Relaxed crystal structures

DyV2Fe10 (Immm), relaxed in r2SCAN:
{"group": "Immm", "cell": {"a": 4.795, "b": 8.347, "c": 8.698}, "sites": [["Dy", "2a", 0, 0, 0], ["V", "4i", 0, 0, 0.3567], ["Fe", "4g", 0, 0.3574, 0], ["Fe", "4h", 0, 0.2914, 0.5], ["Fe", "4j", 0.5, 0, 0.2288], ["Fe", "8k", 0.25, 0.25, 0.25]]}

Zr3VFe8 (R3m), relaxed in r2SCAN:
{"group": "R3m", "cell": {"a": 4.963, "c": 24.284}, "sites": [["Zr", "3a", 0, 0, 0], ["Zr", "3a", 0, 0, 0.1268], ["Zr", "3a", 0, 0, 0.505], ["V", "3a", 0, 0, 0.6282], ["Fe", "3a", 0, 0, 0.3146], ["Fe", "3a", 0, 0, 0.8152], ["Fe", "9b", 0.1666, 0.8334, 0.3973], ["Fe", "9b", 0.1673, 0.8327, 0.8994]]}

VFe3Si2 (C2/m), no spin, relaxed in r2SCAN:
{"group": "C2/m", "cell": {"a": 6.847, "b": 3.858, "c": 4.823, "beta": 91.74}, "sites": [["V", "2a", 0, 0, 0], ["Fe", "2c", 0, 0, 0.5], ["Fe", "4i", 0.3268, 0, 0.1809], ["Si", "4i", 0.3356, 0, 0.6764]]}

VFe3Al2 (P-3m1), relaxed in r2SCAN:
{"group": "P-3m1", "cell": {"a": 4.074, "c": 5.053}, "sites": [["V", "1a", 0, 0, 0], ["Fe", "1b", 0, 0, 0.5], ["Fe", "2d", "1/3", "2/3", 0.1637], ["Al", "2d", "1/3", "2/3", 0.6689]]}

TiVFe6 (P4/mmm), relaxed in r2SCAN:
{"group": "P4/mmm", "cell": {"a": 4.101, "c": 5.827}, "sites": [["V", "1a", 0, 0, 0], ["Fe", "1b", 0, 0, 0.5], ["Fe", "1c", 0.5, 0.5, 0], ["Fe", "4i", 0, 0.5, 0.2452], ["Ti", "1d", 0.5, 0.5, 0.5]]}

VFe4Co (P3m1), relaxed in r2SCAN:
{"group": "P3m1", "cell": {"a": 4.066, "c": 4.985}, "sites": [["V", "1a", 0, 0, 0], ["Fe", "1a", 0, 0, 0.5013], ["Fe", "1b", "1/3", "2/3", 0.1748], ["Co", "1b", "1/3", "2/3", 0.6667], ["Fe", "1c", "2/3", "1/3", 0.3335], ["Fe", "1c", "2/3", "1/3", 0.8252]]}
